Relaxed structures: C2/c ZrMo2O8(20-1) on P63mc PbI2(0001)

1 cell of ZrMo2O8(20-1) on 3 of PbI2(0001), with [1-12] along [1-100]; the film is strained by +4.7% and +0.8% in the plane and −2.5% along its normal. The learned potential PET-MAD placed the film on the substrate, for up to three pairs of terminations. DFT then relaxed up to 6 Å on each side of the interface, with the rest of the substrate held and the rest of the film rigid, and the same atoms of each slab alone.

The interface (24 I, 14 Mo, 56 O, 12 Pb and 7 Zr atoms), relaxed in r2SCAN+rVV10:
113
Lattice="0 7.915 0 -6.8545 -3.9575 0 0 0 60.48" pbc="T T F"
I -4.572 2.634 7.419
I -0.002 2.634 7.419
I -2.287 6.591 7.419
Pb -2.286 1.314 9.304
Pb -4.57 5.272 9.304
Pb -0.001 5.272 9.304
I -4.574 -0.005 11.182
I -2.289 3.953 11.182
I -0.004 7.91 11.182
I -4.57 -2.638 14.51
I -2.285 1.319 14.51
I 0 5.277 14.51
Pb -2.285 -1.319 16.392
Pb -4.57 2.638 16.392
Pb 0 2.638 16.392
I -4.57 0 18.273
I 0 0 18.273
I -2.285 3.958 18.273
I -2.285 -1.319 21.571
I -4.57 2.638 21.571
I 0 2.638 21.571
Pb -4.57 -2.638 23.453
Pb -2.285 1.319 23.453
Pb 0 5.277 23.453
I -4.57 0 25.334
I 0 0 25.334
I -2.285 3.958 25.334
I -2.487 1.518 28.638
I -6.605 1.475 28.735
I -4.535 4.949 28.737
Pb -2.268 -1.248 30.163
Pb -0.009 2.567 30.156
Pb -4.742 2.67 31.433
I -2.025 4.146 32.037
I -0.4 0.261 32.411
I -4.547 -0.456 32.502
O -4.537 2.927 33.949
O -6.627 0.715 34.559
O -2.371 6.241 34.689
O -2.091 3.159 35.07
Mo -1.358 4.748 35.189
Zr -4.087 -1.074 35.599
Mo -4.32 2.914 35.669
O -3.789 0.962 35.913
O -3.929 4.766 36.207
O -5.883 2.864 36.281
O -5.863 -1.171 36.771
O -1.196 4.999 36.96
O -1.016 1.002 37.348
O -3.088 -0.917 37.374
O -3.272 2.716 37.511
Mo -2.658 0.907 37.716
Zr -2.819 4.712 38.187
Mo -6.208 -1.131 38.545
O -4.785 -2.569 38.791
O -5.316 0.199 39.039
O -1.108 3.323 38.957
O -2.682 1.026 39.478
O -1.896 6.03 39.546
O -6.142 2.895 39.96
O -3.441 3.708 40.067
O -6.612 -2.216 40.214
Mo -5.201 4.221 40.411
Zr -1.732 2.345 40.86
Mo -1.829 6.306 41.295
O -1.284 4.347 41.509
O -1.367 0.165 41.646
O -3.447 -1.69 41.76
O -3.324 2.172 42.233
O -5.441 4.325 42.176
O -5.315 0.274 42.655
O -0.545 2.373 42.762
O -0.627 6.104 42.901
Mo -0.081 4.146 43.113
Zr -0.179 0.191 43.548
Mo -3.567 2.273 43.997
O -2.157 0.793 44.193
O -5.328 2.783 44.34
O -2.63 3.599 44.453
O -6.121 -2.448 44.923
O -0.029 4.402 44.876
O -3.521 -1.645 45.351
O -0.82 7.083 45.458
O -3.99 1.159 45.605
Mo -2.579 -0.319 45.802
Zr -5.966 1.762 46.251
Mo -6.062 -2.192 46.686
O -5.517 3.764 46.9
O -5.6 -0.418 47.037
O -0.826 1.685 47.151
O -2.82 -0.216 47.567
O -0.732 5.532 47.634
O -4.8 1.793 48.143
O -2.74 3.651 48.073
O -4.861 -2.411 48.301
Mo -4.344 3.553 48.553
Zr -4.441 -0.387 48.917
Mo -0.799 5.564 49.399
O -6.401 0.223 49.599
O -2.627 6.163 49.729
O -6.784 2.986 49.806
O -3.543 0.831 50.296
O -4.247 3.8 50.332
O -0.883 1.665 50.648
O -5.043 -1.48 50.853
O -1.404 4.477 51.172
Mo -0.041 2.918 51.387
Zr -3.289 5.355 51.405
Mo -3.727 0.755 52.094
O -5.417 0.864 52.41
O -3.049 -0.942 52.601
O -3.009 2.145 52.788
O -0.047 2.534 53.025

The strained slab of C2/c ZrMo2O8(20-1) alone (14 Mo, 56 O and 7 Zr atoms), relaxed in r2SCAN+rVV10:
77
Lattice="0 7.915 0 -6.8545 -3.9575 0 0 0 32" pbc="T T F"
O -4.979 3.112 6.57
O -0.041 4.644 6.679
O -2.63 6.189 6.9
O -2.35 3.197 7.209
Mo -1.563 4.733 7.433
Zr -4.119 -1.101 8.129
Mo -4.493 2.913 8.171
O -3.865 0.957 8.351
O -4.003 4.779 8.711
O -5.937 2.78 9.03
O -5.922 -1.13 9.204
O -1.283 4.907 9.208
O -1.011 1.013 9.722
O -3.049 -0.927 9.79
O -3.193 2.732 9.92
Mo -2.644 0.944 10.12
Zr -2.79 4.727 10.591
Mo -6.179 -1.099 10.992
O -4.755 -2.534 11.232
O -1.069 3.364 11.389
O -5.273 0.232 11.466
O -2.638 1.029 11.885
O -1.866 6.042 11.961
O -6.125 2.904 12.378
O -3.424 3.717 12.485
O -6.595 -2.207 12.632
Mo -5.184 4.231 12.829
Zr -1.715 2.354 13.278
Mo -1.812 6.315 13.713
O -1.267 4.356 13.927
O -1.35 0.174 14.064
O -3.43 -1.681 14.178
O -5.424 4.334 14.594
O -3.307 2.181 14.651
O -5.298 0.283 15.073
O -0.528 2.382 15.18
O -0.61 6.113 15.319
Mo -0.064 4.156 15.531
Zr -0.162 0.2 15.966
Mo -3.55 2.282 16.415
O -2.14 0.802 16.611
O -5.311 2.792 16.758
O -2.613 3.608 16.87
O -6.104 -2.439 17.341
O -0.011 4.411 17.294
O -3.504 -1.636 17.769
O -0.803 7.092 17.876
O -3.973 1.168 18.023
Mo -2.562 -0.31 18.22
Zr -5.949 1.772 18.669
Mo -6.045 -2.182 19.104
O -5.5 3.773 19.318
O -5.583 -0.409 19.455
O -0.809 1.694 19.569
O -2.803 -0.206 19.985
O -0.715 5.542 20.052
O -2.723 3.66 20.491
O -4.783 1.802 20.561
O -4.844 -2.402 20.719
Mo -4.327 3.562 20.971
Zr -4.424 -0.378 21.335
Mo -0.782 5.573 21.817
O -6.384 0.233 22.017
O -2.61 6.173 22.147
O -6.767 2.995 22.224
O -3.526 0.84 22.714
O -4.23 3.809 22.75
O -0.866 1.674 23.066
O -5.026 -1.471 23.271
O -1.387 4.487 23.59
Mo -0.024 2.928 23.805
Zr -3.272 5.364 23.823
Mo -3.71 0.765 24.512
O -5.4 0.873 24.828
O -3.032 -0.933 25.019
O -2.992 2.154 25.206
O -0.03 2.543 25.443
